Relaxed point defects in Mg2Al2Se3S2 (P-3m1)

Each is one defect in a periodic cell, named by the atoms that it adds and removes. Nearby atoms may have rearranged, and its site needn't be the most stable one. Unless it was free, the lattice is the bulk crystal's, which may come from another functional.

Mn in place of one Mg atom (Al14Mg13MnS14Se21, charge +3, atomic moments summing to 3.7 μB), relaxed in r2SCAN+rVV10:
63
Lattice="7.6287 6.6066 0 -1.9072 9.91 0 0 0 15.6836" pbc="T T T"
Se -0.025 6.63 0.001
Se 3.826 6.583 0.003
Se 1.95 9.932 0.004
Se 0.015 0.192 0.138
Se 1.741 3.201 0.138
Se 5.865 9.829 0.139
Mn -0.018 2.217 1.661
Mg 5.684 5.514 1.684
Mg 1.87 5.56 1.669
Mg -0.01 8.835 1.684
Mg 3.781 8.821 1.683
Mg 1.893 12.153 1.691
Mg 5.674 12.156 1.679
S -0.037 4.315 2.894
S 3.773 4.452 2.918
S 1.879 7.738 2.932
S 5.799 7.787 2.902
S 3.771 11.028 2.919
S -0.123 11.101 2.908
S 5.703 14.341 2.915
Al -0.016 4.39 5.116
Al 3.796 4.424 5.103
Al 1.894 7.721 5.118
Al 5.736 7.738 5.123
Al -0.038 11.043 5.13
Al 3.798 11.022 5.103
Al 5.712 14.328 5.101
Se 5.706 5.527 6.142
Se 1.886 12.13 6.148
Se 5.707 12.124 6.142
Se -0.019 2.222 6.21
Se 1.875 5.515 6.151
Se -0.017 8.836 6.151
Se 3.806 8.819 6.152
Se 0.031 4.391 9.525
Se 3.84 4.407 9.521
Se 1.922 7.692 9.548
Se 5.738 7.706 9.524
Se 0.009 10.981 9.521
Se 3.815 10.988 9.52
Se 5.754 14.29 9.517
Al 1.902 12.111 10.548
Al 5.73 12.081 10.547
Al 0.017 2.19 10.579
Al 1.927 5.491 10.592
Al 5.758 5.5 10.553
Al 0.011 8.793 10.597
Al 3.826 8.795 10.589
S 5.868 5.523 12.746
S 5.723 11.972 12.741
S 1.852 12.166 12.742
S 0.029 2.18 12.764
S 1.953 5.47 12.787
S 0.016 8.766 12.793
S 3.836 8.794 12.783
Mg 3.966 4.483 13.896
Mg 3.704 11.033 13.889
Mg 5.767 14.132 13.91
Mg 0.042 4.378 13.977
Mg 1.939 7.672 14.015
Mg 5.747 7.704 13.982
Mg 0.021 10.972 13.974
Se 3.79 13.203 15.64

Mn in place of one Mg atom (Al14Mg13MnS14Se21, charge +1, atomic moments summing to 3.8 μB), relaxed in r2SCAN+rVV10:
63
Lattice="7.6287 6.6066 0 -1.9072 9.91 0 0 0 15.6836" pbc="T T T"
Se 1.892 9.942 0.009
Se 0.001 0.155 0.112
Se 1.804 3.254 0.088
Mn 0.005 2.206 1.595
Mg 1.897 5.514 1.61
Mg 5.714 5.51 1.636
Mg 3.798 8.816 1.591
Mg 1.919 12.108 1.646
Mg 5.695 12.119 1.591
Mg 0.028 8.818 1.65
S -0.014 4.316 2.864
S 3.815 4.412 2.909
S 1.924 7.686 2.914
S 5.78 7.756 2.876
S 0.01 11.014 2.944
S 3.819 11.003 2.905
S 5.738 14.305 2.907
Al 0.018 4.358 5.06
Al 3.833 4.389 5.079
Al 1.923 7.687 5.085
Al 5.759 7.703 5.066
Al 0.038 10.991 5.111
Al 3.828 10.996 5.075
Al 5.748 14.3 5.077
Se 1.908 5.478 6.13
Se 5.738 5.502 6.128
Se 3.835 8.788 6.132
Se 5.744 12.09 6.122
Se 0.017 2.185 6.162
Se 0.02 8.788 6.163
Se 1.938 12.109 6.165
Se 0.007 4.406 9.529
Se 5.718 7.722 9.533
Se 3.796 11.014 9.519
Se 5.719 14.319 9.529
Se 3.815 4.419 9.557
Se 1.895 7.704 9.556
Se -0.004 11.014 9.553
Al -0.011 2.214 10.61
Al 1.895 5.506 10.628
Al 5.727 5.526 10.598
Al -0.015 8.813 10.618
Al 3.801 8.818 10.6
Al 1.899 12.124 10.608
Al 5.709 12.107 10.567
S 5.697 12.051 12.737
S 0.003 2.206 12.78
S 1.903 5.498 12.803
S 5.789 5.551 12.774
S -0.022 8.807 12.795
S 3.78 8.812 12.769
S 1.893 12.153 12.784
Mg 3.883 4.467 14.003
Mg 0.01 11.015 14.046
Mg 5.726 14.205 13.979
Mg -0.027 4.409 14.057
Mg 1.895 7.716 14.088
Mg 5.692 7.753 14.052
Mg 3.778 11.012 14.06
Se -0.043 6.635 15.679
Se 3.793 6.591 15.678
Se 5.689 9.925 15.673
Se 3.805 13.276 15.657

Mn in place of one Mg atom (Al14Mg13MnS14Se21, charge -1, atomic moments summing to 4.4 μB), loosely relaxed in r2SCAN+rVV10:
63
Lattice="7.6287 6.6066 0 -1.9072 9.91 0 0 0 15.6836" pbc="T T T"
Se 0.001 6.606 -0.001
Se 3.815 6.608 -0.001
Se 1.907 9.911 0
Mn 0.003 2.194 1.609
Mg 1.907 5.499 1.608
Mg 5.725 5.499 1.607
Mg 0.002 8.804 1.607
Mg 3.817 8.801 1.608
Mg 1.908 12.108 1.607
Mg 5.722 12.104 1.608
S 0.002 4.398 2.917
S 3.819 4.399 2.911
S 1.909 7.699 2.91
S 5.723 7.698 2.917
S 0.002 11.003 2.917
S 3.812 11.002 2.91
S 5.726 14.303 2.909
Al 0.003 4.424 5.089
Al 3.818 4.425 5.083
Al 1.913 7.726 5.082
Al 5.727 7.727 5.089
Al 0.002 11.028 5.09
Al 3.819 11.028 5.082
Al 5.728 14.334 5.081
Se 1.906 5.518 6.147
Se 5.722 5.513 6.143
Se 0.001 8.814 6.147
Se 3.811 8.819 6.147
Se 1.909 12.123 6.142
Se 5.716 12.126 6.145
Se -0.001 2.212 6.156
Se 0.002 4.398 9.539
Se 3.813 4.398 9.541
Se 1.909 7.702 9.539
Se 5.72 7.705 9.538
Se -0.001 11.003 9.539
Se 3.815 11.002 9.537
Se 5.724 14.309 9.541
Al -0.005 2.186 10.599
Al 1.902 5.492 10.601
Al 5.718 5.492 10.596
Al -0.003 8.793 10.601
Al 3.809 8.793 10.602
Al 1.902 12.096 10.596
Al 5.717 12.094 10.596
S -0.002 2.212 12.77
S 1.907 5.516 12.773
S 5.73 5.52 12.767
S -0.002 8.82 12.773
S 3.812 8.82 12.774
S 1.898 12.129 12.768
S 5.719 12.113 12.768
Mg -0.001 4.411 14.071
Mg 3.823 4.418 14.066
Mg 1.906 7.715 14.075
Mg 5.721 7.716 14.071
Mg -0.002 11.019 14.071
Mg 3.803 11.023 14.066
Mg 5.722 14.31 14.066
Se 1.914 3.308 15.677
Se 5.715 9.915 15.677
Se 3.815 13.214 15.678
Se 5.721 16.509 15.676

Mn in place of one Mg atom (Al14Mg13MnS14Se21, atomic moments summing to 4.6 μB), relaxed in r2SCAN+rVV10:
63
Lattice="7.6287 6.6066 0 -1.9072 9.91 0 0 0 15.6836" pbc="T T T"
Se -0.001 6.607 0
Se 3.814 6.608 -0.001
Se 1.909 9.912 0.002
Mn 0.008 2.194 1.587
Mg 1.908 5.504 1.601
Mg 5.727 5.501 1.6
Mg 0.004 8.809 1.6
Mg 3.82 8.804 1.602
Mg 1.91 12.112 1.6
Mg 5.725 12.109 1.602
S 0.004 4.398 2.911
S 3.821 4.405 2.909
S 1.911 7.705 2.908
S 5.731 7.7 2.91
S 0.007 11.007 2.914
S 3.815 11.007 2.907
S 5.73 14.308 2.909
Al 0.009 4.396 5.074
Al 3.827 4.401 5.072
Al 1.92 7.703 5.073
Al 5.734 7.709 5.073
Al 0.02 11.002 5.076
Al 3.826 11.004 5.072
Al 5.734 14.309 5.073
Se 1.912 5.503 6.149
Se 5.729 5.506 6.144
Se 5.726 12.112 6.147
Se 0.016 2.195 6.155
Se 0.008 8.8 6.151
Se 3.818 8.806 6.151
Se 1.92 12.113 6.15
Se -0.007 4.413 9.536
Se 3.803 4.411 9.533
Se 1.899 7.714 9.532
Se 5.711 7.714 9.537
Se -0.008 11.015 9.537
Se 3.806 11.014 9.533
Se 5.715 14.322 9.533
Al -0.014 2.212 10.61
Al 1.894 5.516 10.613
Al 5.708 5.513 10.608
Al -0.011 8.816 10.612
Al 3.798 8.816 10.613
Al 1.894 12.121 10.608
Al 5.707 12.121 10.607
S -0.004 2.208 12.773
S 1.903 5.512 12.776
S 5.727 5.515 12.771
S -0.004 8.814 12.776
S 3.808 8.815 12.776
S 1.894 12.124 12.771
S 5.715 12.108 12.771
Mg -0.003 4.409 14.082
Mg 3.821 4.417 14.076
Mg 1.903 7.712 14.087
Mg 5.718 7.714 14.081
Mg -0.004 11.014 14.083
Mg 3.8 11.019 14.077
Mg 5.721 14.306 14.076
Se 1.912 3.309 15.677
Se 5.715 9.915 15.678
Se 3.815 13.215 15.678
Se 5.717 16.51 15.678

Mn in place of one Mg atom (Al14Mg13MnS14Se21, charge +2, atomic moments summing to 3 μB), relaxed in r2SCAN+rVV10:
63
Lattice="7.6287 6.6066 0 -1.9072 9.91 0 0 0 15.6836" pbc="T T T"
Se 1.948 9.94 0.005
Se 0.001 0.167 0.135
Se 1.751 3.225 0.131
Se 5.869 9.812 0.13
Mn -0.002 2.202 1.613
Mg 1.891 5.532 1.63
Mg 5.707 5.492 1.643
Mg 0.021 8.804 1.627
Mg 3.794 8.789 1.632
Mg 1.928 12.123 1.632
Mg 5.704 12.136 1.638
S -0.012 4.309 2.886
S 3.801 4.419 2.905
S 1.901 7.709 2.919
S 5.808 7.758 2.887
S 3.8 11.001 2.903
S -0.095 11.074 2.875
S 5.732 14.32 2.907
Al -0.008 4.383 5.091
Al 3.802 4.414 5.081
Al 1.903 7.714 5.095
Al 5.74 7.73 5.092
Al -0.032 11.035 5.086
Al 3.808 11.009 5.08
Al 5.721 14.323 5.082
Se 1.883 5.51 6.14
Se 5.709 5.521 6.128
Se -0.007 8.833 6.134
Se 3.814 8.807 6.142
Se 1.891 12.117 6.125
Se 5.715 12.117 6.129
Se -0.009 2.21 6.187
Se 0.027 4.395 9.537
Se 3.824 4.413 9.538
Se 5.724 7.721 9.538
Se -0.003 10.998 9.543
Se 3.808 10.998 9.531
Se 5.745 14.298 9.54
Se 1.921 7.704 9.559
Al 0.002 2.201 10.611
Al 1.914 5.506 10.619
Al 5.744 5.514 10.57
Al 0.009 8.804 10.619
Al 3.817 8.81 10.623
Al 1.898 12.118 10.576
Al 5.725 12.084 10.571
S 0.007 2.2 12.789
S 1.933 5.501 12.803
S 5.844 5.535 12.752
S -0.004 8.789 12.804
S 3.81 8.823 12.807
S 5.696 11.995 12.753
S 1.832 12.191 12.759
Mg 3.945 4.502 13.947
Mg 5.753 14.156 13.945
Mg 0.018 4.411 14.021
Mg 5.712 7.711 14.026
Mg 0.006 10.992 14.027
Mg 3.678 11.065 13.955
Mg 1.912 7.705 14.088
Se 3.823 13.231 15.636
Se -0.039 6.62 15.68
Se 3.813 6.564 15.681

Mn in place of one Mg atom (Al14Mg13MnS14Se21, charge +2, atomic moments summing to 3.2 μB), relaxed in HSE06:
63
Lattice="7.6287 6.6066 0 -1.9072 9.91 0 0 0 15.6836" pbc="T T T"
Se 1.959 9.936 0.007
Se 0.003 0.147 0.104
Se 1.767 3.229 0.102
Se 5.872 9.809 0.115
Mg 1.89 5.529 1.645
Mg 0.017 8.804 1.631
Mg 3.797 8.792 1.644
Mg 1.932 12.115 1.637
Mn -0.002 2.203 1.654
Mg 5.694 5.499 1.657
Mg 5.712 12.142 1.651
S -0.012 4.357 2.895
S 3.796 4.405 2.895
S 1.9 7.713 2.903
S 5.767 7.738 2.893
S 3.811 11.008 2.891
S -0.062 11.054 2.87
S 5.721 14.332 2.894
Al -0.004 4.399 5.082
Al 3.804 4.408 5.066
Al 1.907 7.714 5.078
Al 5.726 7.72 5.082
Al -0.019 11.027 5.069
Al 3.816 11.009 5.064
Al 5.72 14.324 5.065
Se -0.007 2.207 6.146
Se 1.894 5.514 6.128
Se 5.709 5.513 6.117
Se -0.007 8.827 6.119
Se 3.811 8.813 6.134
Se 1.898 12.113 6.111
Se 5.714 12.122 6.12
Se 3.803 10.996 9.547
Se 0.025 4.398 9.554
Se 3.816 4.419 9.555
Se 1.918 7.706 9.573
Se 5.719 7.726 9.552
Se -0.009 11.002 9.557
Se 5.745 14.3 9.559
Al -0.004 2.204 10.622
Al 1.908 5.512 10.633
Al 5.74 5.517 10.575
Al 0.009 8.807 10.628
Al 3.811 8.81 10.636
Al 1.894 12.121 10.583
Al 5.719 12.084 10.581
S 0.008 2.198 12.794
S 1.936 5.502 12.813
S 5.849 5.536 12.755
S -0.003 8.785 12.807
S 3.81 8.823 12.817
S 5.695 11.989 12.762
S 1.829 12.194 12.764
Mg 3.954 4.505 13.943
Mg 5.759 14.149 13.941
Mg 0.023 4.407 14.02
Mg 5.712 7.71 14.024
Mg 0.009 10.984 14.022
Mg 3.668 11.068 13.953
Mg 1.911 7.706 14.091
Se 3.831 13.238 15.647
Se -0.039 6.624 15.682
Se 3.803 6.553 15.68

Mn in place of one Mg atom (Al14Mg13MnS14Se21, charge +1, atomic moments summing to 3.9 μB), relaxed in HSE06:
63
Lattice="7.6287 6.6066 0 -1.9072 9.91 0 0 0 15.6836" pbc="T T T"
Se 1.887 9.94 0.005
Se 0.001 0.155 0.1
Se 1.8 3.247 0.08
Mn 0.004 2.208 1.613
Mg 1.899 5.512 1.605
Mg 5.711 5.515 1.633
Mg 0.025 8.817 1.644
Mg 3.798 8.817 1.581
Mg 1.919 12.104 1.64
Mg 5.699 12.117 1.586
S -0.007 4.342 2.855
S 3.815 4.406 2.888
S 1.925 7.686 2.89
S 5.765 7.747 2.864
S 0.017 11.007 2.928
S 3.824 11.004 2.886
S 5.733 14.307 2.883
Al 0.022 4.356 5.04
Al 5.764 7.704 5.045
Al 5.746 14.301 5.049
Al 3.835 4.385 5.053
Al 1.928 7.688 5.057
Al 0.033 10.987 5.088
Al 3.837 11.002 5.051
Se 0.02 2.185 6.141
Se 1.909 5.479 6.103
Se 5.738 5.503 6.102
Se 0.019 8.781 6.137
Se 3.841 8.793 6.103
Se 1.935 12.102 6.137
Se 5.755 12.094 6.101
Se 0.01 4.404 9.56
Se 3.813 4.423 9.584
Se 1.887 7.704 9.573
Se 5.717 7.725 9.561
Se -0.005 11.016 9.571
Se 3.786 11.01 9.553
Se 5.722 14.327 9.556
Al -0.009 2.211 10.637
Al 5.726 5.528 10.622
Al -0.013 8.819 10.64
Al 3.792 8.812 10.622
Al 1.892 12.126 10.634
Al 5.706 12.11 10.58
Al 1.894 5.512 10.651
S 5.694 12.052 12.744
S -0.001 2.209 12.803
S 1.899 5.497 12.821
S 5.789 5.551 12.793
S -0.02 8.802 12.811
S 3.778 8.816 12.785
S 1.906 12.146 12.805
Mg 3.884 4.466 14.004
Mg 0.012 11.012 14.046
Mg 5.728 14.201 13.984
Mg -0.032 4.412 14.066
Mg 1.896 7.715 14.094
Mg 5.687 7.755 14.059
Mg 3.787 11.009 14.079
Se -0.042 6.639 15.68
Se 3.792 6.582 15.674
Se 5.696 9.917 15.673
Se 3.804 13.288 15.664

Mn in place of one Mg atom (Al14Mg13MnS14Se21, atomic moments summing to 4.6 μB), relaxed in HSE06:
63
Lattice="7.6287 6.6066 0 -1.9072 9.91 0 0 0 15.6836" pbc="T T T"
Se 0.001 0.001 0.001
Se 1.908 3.302 0.001
Se 0 6.606 0
Se 3.815 6.609 0.001
Se 1.901 9.913 -0.001
Se 5.723 9.911 -0.001
Se 3.815 13.217 -0.001
Mn 0.005 2.198 1.588
Mg 1.911 5.503 1.591
Mg 5.725 5.503 1.593
Mg 0.005 8.804 1.593
Mg 3.816 8.809 1.589
Mg 1.913 12.109 1.592
Mg 5.726 12.109 1.591
S 0.006 4.405 2.891
S 3.819 4.399 2.888
S 1.915 7.703 2.889
S 5.72 7.704 2.891
S 0.01 11.005 2.89
S 3.821 11.007 2.891
S 5.726 14.309 2.889
Al 0.021 4.405 5.047
Al 3.831 4.398 5.046
Al 1.921 7.698 5.047
Al 5.737 7.692 5.048
Al 0.007 11.009 5.048
Al 3.826 11.011 5.049
Al 5.736 14.306 5.047
Se -0.001 2.207 6.118
Se 1.924 5.502 6.123
Se 5.732 5.495 6.127
Se 0.01 8.807 6.117
Se 3.827 8.807 6.112
Se 1.911 12.108 6.12
Se 5.732 12.105 6.121
Se -0.008 4.406 9.56
Se 3.809 4.412 9.563
Se 1.897 7.714 9.568
Se 5.714 7.718 9.559
Se -0.012 11.017 9.558
Se 3.803 11.021 9.561
Se 5.711 14.317 9.561
Al -0.014 2.21 10.638
Al 1.892 5.511 10.634
Al 5.71 5.518 10.633
Al -0.018 8.819 10.635
Al 3.801 8.82 10.634
Al 1.889 12.12 10.633
Al 5.709 12.118 10.633
S -0.007 2.209 12.796
S 1.903 5.513 12.791
S 5.717 5.511 12.791
S -0.004 8.812 12.793
S 3.807 8.815 12.791
S 1.904 12.119 12.792
S 5.715 12.116 12.791
Mg -0.002 4.41 14.091
Mg 3.814 4.412 14.09
Mg 1.904 7.712 14.094
Mg 5.716 7.713 14.091
Mg -0.003 11.016 14.088
Mg 3.808 11.016 14.092
Mg 5.719 14.314 14.088

Mn in place of one Mg atom (Al14Mg13MnS14Se21, charge +3, atomic moments summing to 3.9 μB), relaxed in HSE06:
63
Lattice="7.6287 6.6066 0 -1.9072 9.91 0 0 0 15.6836" pbc="T T T"
Se 1.977 9.932 0.005
Se 0.018 0.166 0.109
Se 1.757 3.201 0.109
Se 5.871 9.835 0.118
Mn -0.019 2.22 1.681
Mg 5.673 5.531 1.704
Mg 1.87 5.56 1.683
Mg -0.025 8.836 1.708
Mg 3.793 8.823 1.704
Mg 1.884 12.16 1.733
Mg 5.685 12.157 1.702
S -0.029 4.37 2.897
S 3.771 4.455 2.921
S 1.879 7.745 2.919
S 5.76 7.769 2.91
S 3.78 11.032 2.915
S -0.092 11.077 2.906
S 5.686 14.347 2.91
Al -0.017 4.416 5.098
Al 3.793 4.428 5.103
Al 1.892 7.726 5.104
Al 5.715 7.731 5.112
Al -0.028 11.038 5.115
Al 3.798 11.024 5.098
Al 5.704 14.33 5.094
Se 1.878 5.525 6.147
Se 5.704 5.525 6.142
Se -0.023 8.833 6.139
Se 3.797 8.826 6.148
Se 1.885 12.134 6.141
Se 5.701 12.128 6.139
Se -0.022 2.228 6.159
Se 0.03 4.391 9.537
Se 3.84 4.408 9.533
Se 5.74 7.7 9.537
Se 0.013 10.979 9.53
Se 3.813 10.983 9.536
Se 5.759 14.292 9.529
Se 1.92 7.689 9.553
Al 0.019 2.188 10.582
Al 1.926 5.492 10.597
Al 5.761 5.495 10.562
Al 0.016 8.792 10.604
Al 3.824 8.787 10.592
Al 1.902 12.112 10.555
Al 5.729 12.083 10.552
S 5.73 11.971 12.744
S 1.85 12.162 12.747
S 0.024 2.179 12.764
S 1.952 5.462 12.788
S 5.871 5.519 12.754
S 0.023 8.766 12.795
S 3.839 8.783 12.782
Mg 3.968 4.481 13.889
Mg 3.708 11.022 13.861
Mg 5.776 14.129 13.898
Mg 0.047 4.372 13.976
Mg 1.944 7.658 13.995
Mg 5.748 7.701 13.985
Mg 0.013 10.968 13.972
Se 3.814 6.571 15.681
Se -0.022 6.667 15.681
Se 3.775 13.178 15.653

Mn in place of one Mg atom (Al14Mg13MnS14Se21, charge -1), relaxed in HSE06:
63
Lattice="7.6287 6.6066 0 -1.9072 9.91 0 0 0 15.6836" pbc="T T T"
Se 0.003 0.041 0.014
Se 1.866 3.274 0.016
Se 5.76 9.875 0.013
Se 3.819 13.205 0.01
Mn 0.001 2.191 1.603
Mg 1.87 5.457 1.593
Mg 5.764 5.546 1.594
Mg 3.871 8.784 1.594
Mg -0.012 8.853 1.593
Mg 5.753 12.042 1.596
Mg 1.851 12.11 1.596
S 0.005 4.243 2.796
S 5.855 7.769 2.798
S -0.123 11.076 2.794
S 3.84 4.427 2.87
S 1.91 7.697 2.866
S 3.784 11.001 2.874
S 5.742 14.268 2.873
Al -0.02 11.026 4.95
Al 0.01 4.357 4.951
Al 3.818 4.388 5.025
Al 1.91 7.693 5.021
Al 5.766 7.714 4.953
Al 3.817 10.999 5.029
Al 5.732 14.303 5.028
Se 0.006 2.195 6.112
Se 1.894 5.487 6.083
Se 5.72 5.51 6.078
Se 0.005 8.827 6.077
Se 3.83 8.783 6.074
Se 1.894 12.095 6.093
Se 5.738 12.092 6.08
Se -0.012 4.404 9.558
Se 3.805 4.396 9.569
Se 1.903 7.698 9.562
Se 5.714 7.697 9.569
Se -0.001 11.005 9.567
Se 3.816 11.007 9.562
Se 5.718 14.309 9.567
Al -0.01 2.203 10.638
Al 1.891 5.5 10.648
Al -0.007 8.805 10.648
Al 3.802 8.808 10.645
Al 5.709 5.497 10.653
Al 1.902 12.106 10.654
Al 5.712 12.111 10.657
S -0.005 2.195 12.787
S 1.9 5.497 12.798
S 5.696 5.497 12.804
S -0.003 8.813 12.798
S 3.821 8.8 12.795
S 1.917 12.092 12.804
S 5.728 12.129 12.808
Mg -0.004 4.385 14.138
Mg 3.786 4.37 14.144
Mg 1.908 7.704 14.114
Mg 5.732 7.703 14.138
Mg -0.011 11.017 14.138
Mg 3.85 10.995 14.14
Mg 5.71 14.349 14.143
Se -0.004 6.616 15.675
Se 3.802 6.585 15.678
Se 1.924 9.901 15.677
